Relaxed surfaces of Ir5Pt2 (R-3m)

Miller indices refer to the conventional cell with roughly a = 2.7 Å, c = 47.2 Å. A slab's termination, or an adsorbate's site, needn't be the most stable one. Unless it was free, the lattice is the bulk crystal's, which may come from another functional.

A (0001) slab with H added as an adsorbate (HIr20Pt8), relaxed in r2SCAN with the first 20 atoms held:
29
Lattice="5.4671 0 0 -2.7336 4.7347 0 0 0 27.6586" pbc="T T F"
Pt 0 0 5.914
Pt 2.734 0 5.914
Pt -1.367 2.367 5.914
Pt 1.367 2.367 5.914
Ir 0 1.578 8.204
Ir 2.734 1.578 8.204
Ir -1.367 3.946 8.204
Ir 1.367 3.946 8.204
Ir 1.367 0.789 10.359
Ir 4.1 0.789 10.359
Ir 0 3.156 10.359
Ir 2.734 3.156 10.359
Ir 0 0 12.579
Ir 2.734 0 12.579
Ir -1.367 2.367 12.579
Ir 1.367 2.367 12.579
Ir 0 1.578 14.8
Ir 2.734 1.578 14.8
Ir -1.367 3.946 14.8
Ir 1.367 3.946 14.8
Ir 1.363 0.787 16.97
Ir 4.104 0.787 16.97
Ir 0 3.156 16.955
Ir 2.734 3.161 16.97
Pt 2.734 0.001 19.249
Pt 1.368 2.367 19.249
Pt 4.099 2.367 19.249
Pt 0 0 19.365
H 0 0 20.917

A (0001) slab with H added as an adsorbate (HIr20Pt8), relaxed in r2SCAN with the first 20 atoms held:
29
Lattice="5.4671 0 0 -2.7336 4.7347 0 0 0 27.6586" pbc="T T F"
Pt 0 0 5.914
Pt 2.734 0 5.914
Pt -1.367 2.367 5.914
Pt 1.367 2.367 5.914
Ir 0 1.578 8.204
Ir 2.734 1.578 8.204
Ir -1.367 3.946 8.204
Ir 1.367 3.946 8.204
Ir 1.367 0.789 10.359
Ir 4.1 0.789 10.359
Ir 0 3.156 10.359
Ir 2.734 3.156 10.359
Ir 0 0 12.579
Ir 2.734 0 12.579
Ir -1.367 2.367 12.579
Ir 1.367 2.367 12.579
Ir 0 1.578 14.8
Ir 2.734 1.578 14.8
Ir -1.367 3.946 14.8
Ir 1.367 3.946 14.8
Ir 1.367 0.789 16.951
Ir 4.1 0.789 16.986
Ir 0 3.157 16.951
Ir 2.734 3.157 16.951
Pt 1.367 2.367 19.234
Pt 2.751 0.01 19.294
Pt 5.449 0.01 19.294
Pt 4.1 2.347 19.294
H -1.367 3.946 20.247

A (0001) slab with H added as an adsorbate (HIr20Pt8), relaxed in r2SCAN with the first 20 atoms held:
29
Lattice="5.4671 0 0 -2.7336 4.7347 0 0 0 27.6586" pbc="T T F"
Pt 0 0 5.914
Pt 2.734 0 5.914
Pt -1.367 2.367 5.914
Pt 1.367 2.367 5.914
Ir 0 1.578 8.204
Ir 2.734 1.578 8.204
Ir -1.367 3.946 8.204
Ir 1.367 3.946 8.204
Ir 1.367 0.789 10.359
Ir 4.1 0.789 10.359
Ir 0 3.156 10.359
Ir 2.734 3.156 10.359
Ir 0 0 12.579
Ir 2.734 0 12.579
Ir -1.367 2.367 12.579
Ir 1.367 2.367 12.579
Ir 0 1.578 14.8
Ir 2.734 1.578 14.8
Ir -1.367 3.946 14.8
Ir 1.367 3.946 14.8
Ir 1.367 0.789 16.953
Ir 4.1 0.787 16.962
Ir 0.002 3.158 16.962
Ir 2.732 3.158 16.962
Pt -1.367 2.367 19.225
Pt 1.367 2.386 19.302
Pt 0.016 4.725 19.302
Pt 2.717 4.725 19.302
H 1.367 0.789 20.25
